Relaxed structures from a DFT study of the gas-phase protolysis MoH2Cp2 + N2H4 → MoH2(NH2NH)Cp + CpH

They can include metastable forms and fragments. Learned potentials proposed many of the starting structures.

A free molecule (5 C, 10 H, 1 Mo and 2 N atoms, singlet), relaxed in ωB97X-D3(BJ):
18
pbc="F F F"
Mo 0.063 0.517 0.157
C -1.257 -0.212 -1.449
H -2.131 0.35 -1.773
C -1.206 -1.187 -0.386
H -2.046 -1.529 0.219
C 0.137 -1.7 -0.348
H 0.523 -2.445 0.346
C 0.88 -1.077 -1.383
H 1.936 -1.237 -1.59
C 0.04 -0.158 -2.053
H 0.333 0.486 -2.879
H 1.742 0.49 0.143
H 0.219 1.915 -0.773
N -0.084 1.769 1.619
H 0.283 2.615 2.028
N 0.141 0.575 2.35
H -0.619 0.332 2.973
H 1.045 0.497 2.799

The products' complex (10 C, 16 H, 1 Mo and 2 N atoms, singlet), relaxed in ωB97X-D3(BJ):
29
pbc="F F F"
Mo 0.675 -0.073 -0.363
C 0.592 -2.358 -0.062
H 0.19 -2.822 0.836
C -0.13 -2.053 -1.258
H -1.192 -2.219 -1.421
C 0.777 -1.511 -2.203
H 0.531 -1.178 -3.209
C 2.06 -1.458 -1.596
H 2.974 -1.104 -2.067
C 1.945 -1.979 -0.275
H 2.757 -2.064 0.445
C -1.354 -0.294 0.864
H -1.501 -1.361 1.033
C -1.585 0.349 -0.381
H -2.035 -0.15 -1.241
C -2.039 1.774 -0.077
H -3.092 1.89 -0.396
C -1.945 1.865 1.425
H -2.124 2.787 1.985
C -1.616 0.672 1.949
H -1.521 0.443 3.016
H 2.134 0.641 -0.815
H 0.372 0.865 -1.718
N 1.331 0.855 1.447
H 0.796 0.785 2.306
H 2.319 0.995 1.614
N 0.709 1.773 0.564
H 1.429 2.373 0.183
H -1.456 2.557 -0.584
